Relaxed surfaces of TaNb2C2 (R-3m)

Miller indices refer to the conventional cell with roughly a = 3.2 Å, c = 22.6 Å. A slab's termination, or an adsorbate's site, needn't be the most stable one. Unless it was free, the lattice is the bulk crystal's, which may come from another functional.

A (01-15) slab (8 C, 8 Nb and 4 Ta atoms), relaxed in r2SCAN:
20
Lattice="3.1516 0 0 1.5758 8.7647 0 0 0 22.4026" pbc="T T F"
C 3.152 4.729 7.552
Nb 1.576 6.17 7.629
C 3.152 1.583 7.702
Ta 1.576 3.164 7.843
Nb 1.576 0.149 7.989
C 1.576 3.282 9.948
Nb 3.152 4.784 9.872
C 1.576 0.116 10.108
Ta 3.152 1.706 10.083
Nb 1.576 7.374 10.254
Nb 1.576 3.338 12.149
Ta 1.576 0.242 12.32
C 3.152 1.831 12.294
Nb 3.152 5.929 12.531
C 1.576 7.431 12.454
Nb 3.152 1.799 14.414
Ta 1.576 7.549 14.56
C 1.576 0.364 14.7
Nb 1.576 4.542 14.774
C 3.152 5.983 14.85

A (01-15) slab with CO added as an adsorbate (17 C, 16 Nb, 1 O and 8 Ta atoms), relaxed in r2SCAN with the first 20 atoms held:
42
Lattice="6.3031 0 0 1.5758 8.7647 0 0 0 22.4026" pbc="T T F"
C 3.152 4.729 6.302
C 6.303 4.729 6.302
Nb 1.576 6.17 6.379
Nb 4.727 6.17 6.379
C 3.152 1.583 6.452
C 6.303 1.583 6.452
Ta 1.576 3.164 6.593
Ta 4.727 3.164 6.593
Nb 1.576 0.149 6.739
Nb 4.727 0.149 6.739
Nb 3.152 4.784 8.622
Nb 6.303 4.784 8.622
C 1.576 3.282 8.698
C 4.727 3.282 8.698
Ta 3.152 1.706 8.833
Ta 6.303 1.706 8.833
C 1.576 0.116 8.858
C 4.727 0.116 8.858
Nb 1.576 7.374 9.004
Nb 4.727 7.374 9.004
Nb 4.717 3.342 10.905
Nb 1.588 3.357 10.92
C 3.153 1.838 11.045
C 6.305 1.84 11.04
Ta 4.725 0.248 11.06
Ta 1.581 0.258 11.067
C 1.575 7.431 11.196
C 4.728 7.431 11.203
Nb 3.149 5.924 11.283
Nb 6.296 5.918 11.286
Nb 6.306 1.841 13.134
Nb 3.161 1.87 13.218
Ta 1.565 7.585 13.281
Ta 4.73 7.587 13.292
C 1.556 0.366 13.369
C 4.721 0.415 13.397
C 3.137 6.089 13.491
C 6.31 6.045 13.627
Nb 1.592 4.59 13.665
Nb 4.654 4.575 13.669
C 3.315 3.478 14.702
O 2.198 2.837 14.992

A (01-18) slab (12 C, 12 Nb and 6 Ta atoms), relaxed in r2SCAN:
30
Lattice="3.1516 0 0 0 10.4451 0 0 0 25.578" pbc="T T F"
Nb 0 3.659 7.586
C 1.576 5.094 7.604
Ta 0 6.649 8.057
C 1.576 8.227 8.098
Nb 0 9.646 8.455
Nb 1.576 1.641 9.373
C 0 3.178 9.606
Ta 1.576 4.731 9.912
C 0 6.308 10.126
Nb 1.576 7.8 10.372
Nb 0 10.215 11.343
C 1.576 1.267 11.53
Ta 0 2.825 11.791
C 1.576 4.389 12.085
Nb 0 5.885 12.272
Nb 1.576 8.334 13.306
C 0 9.83 13.493
Ta 1.576 0.949 13.787
C 0 2.507 14.048
Nb 1.576 4.004 14.235
Nb 0 6.419 15.206
C 1.576 7.911 15.452
Ta 0 9.488 15.666
C 1.576 0.596 15.972
Nb 0 2.133 16.205
Nb 1.576 4.573 17.123
C 0 5.992 17.48
Ta 1.576 7.57 17.521
Nb 1.576 0.114 17.992
C 0 9.125 17.974

A (0001) slab (4 C, 4 Nb and 2 Ta atoms), relaxed in r2SCAN:
10
Lattice="3.1516 0 0 -1.5758 2.7293 0 0 0 27.4148" pbc="T T F"
Nb 0 0 7.527
C 1.576 0.91 8.653
Ta 0 1.82 9.967
C 0 0 11.283
Nb 1.576 0.91 12.491
Nb 0 1.82 14.924
C 0 0 16.132
Ta 1.576 0.91 17.448
C 0 1.82 18.762
Nb 0 0 19.887

A (0 1 -1 11) slab (14 C, 14 Nb and 7 Ta atoms), relaxed in r2SCAN:
35
Lattice="3.1516 0 0 1.5758 12.5012 0 0 0 26.5541" pbc="T T F"
Nb 3.153 3.107 7.593
C 1.577 4.501 7.848
Ta 3.153 5.956 8.546
C 1.577 7.503 8.824
Nb 1.577 0.804 9.131
Nb 3.153 8.837 9.396
C 3.153 2.231 9.516
Ta 1.577 3.736 10.053
C 3.153 5.27 10.525
Nb 1.576 11.1 10.704
Nb 1.577 6.715 11.004
C 1.577 0.057 11.125
Ta 3.152 1.562 11.635
C 1.577 3.065 12.162
Nb 3.151 8.935 12.339
Nb 3.153 4.521 12.576
C 1.576 10.394 12.758
Ta 3.152 11.893 13.277
C 3.152 0.89 13.796
Nb 1.575 6.764 13.978
Nb 1.576 2.349 14.215
C 3.151 8.22 14.392
Ta 1.575 9.723 14.92
C 3.151 11.227 15.429
Nb 3.15 4.57 15.55
Nb 3.151 0.184 15.85
C 1.575 6.014 16.029
Ta 3.15 7.549 16.501
C 1.574 9.053 17.038
Nb 1.574 2.447 17.158
Nb 3.15 10.481 17.423
C 3.15 3.781 17.73
Ta 1.574 5.329 18.008
C 3.15 6.784 18.706
Nb 1.574 8.177 18.961
